MgYZnGe2 (P3m1)

MgYZnGe2 was modelled from MgYGaGe2 (P3m1; itself a constructed crystal) by replacing Ga by Zn.

How was it computed?
Structure relaxed by r2SCAN in our DFT code. Relaxed separately: the hybrid HSE06 (our DFT code).

Computing times, on virtual CPUs of a shared AMD EPYC server
Method | k-points | One run
r2SCAN (our DFT code) | 10×10×5 | 58 s on 1 CPU
MS-B86bl (VASP) | 10×10×5 | not given
r2SCAN+SOC (our DFT code) | 10×10×5 | 1.8 min on 1 CPU
HSE06 (our DFT code) | 8×8×4 | 74 s on 2 CPUs
One run is the wall time to compute the 5-atom cell from scratch, at fixed geometry with those k-points, plus any analysis of its bands, orbitals and charges, which differs between methods.

The plasma energy is the unscreened one, from the bands' slopes on the Fermi surface, which was sampled on a fine grid of its own, and not on the k-mesh. It is not the plasmon's energy, which is shifted by transitions between bands. Among metals that have been measured, Drude fits to optical data mostly come within 10% of such values for simple and noble metals. They are up to about 40% lower for transition metals and their compounds, and lower still for strongly correlated ones. The mean over directions is a root mean square. The resistivity is only the part that phonons cause in a perfect, ordered crystal, by the Boltzmann equation with harmonic phonons and no thermal expansion. In tests, half of 74 compounds measured 1.1 to 2 times r2SCAN's value, or 1.2 to 2.1 times PBEsol's, in part from their defects. A quarter measured more, carbides often several times as much, and a few about a third less than was computed. The mean over directions is the inverse of the mean conductivity, and is near a polycrystal's value. HSE06 tends to make a metal's bands too wide and its moments too large, so a GGA is often nearer to measurement.

Where are the atoms?
data_MgYZnGe2
_symmetry_space_group_name_H-M 'P3m1'
_symmetry_Int_Tables_number 156
_cell_length_a 4.248
_cell_length_b 4.248
_cell_length_c 6.872
_cell_angle_alpha 90
_cell_angle_beta 90
_cell_angle_gamma 120
loop_
_atom_site_label
_atom_site_fract_x
_atom_site_fract_y
_atom_site_fract_z
Mg1 0.3333 0.6667 0.3675
Zn1 0.6667 0.3333 0.6309
Ge1 0.3333 0.6667 0.7533
Ge2 0.6667 0.3333 0.2347
Y1 0 0 0.9912

What does the calculation predict?
Method | Formation energy (eV/atom) | Volume per atom (Å³) | Resistivity from phonons at 300 K (mean over directions), in μΩ cm | Drude plasma energy (mean over directions), in eV
r2SCAN | −0.489 | 21.48 | 18.4 | 4.74
HSE06 | −0.458 | 21.71 | n/a | n/a

It has no band gap in r2SCAN. It has none in HSE06 either.

What is known of its stability?
At 0 K, r2SCAN finds no imaginary vibration in a supercell of 160 atoms.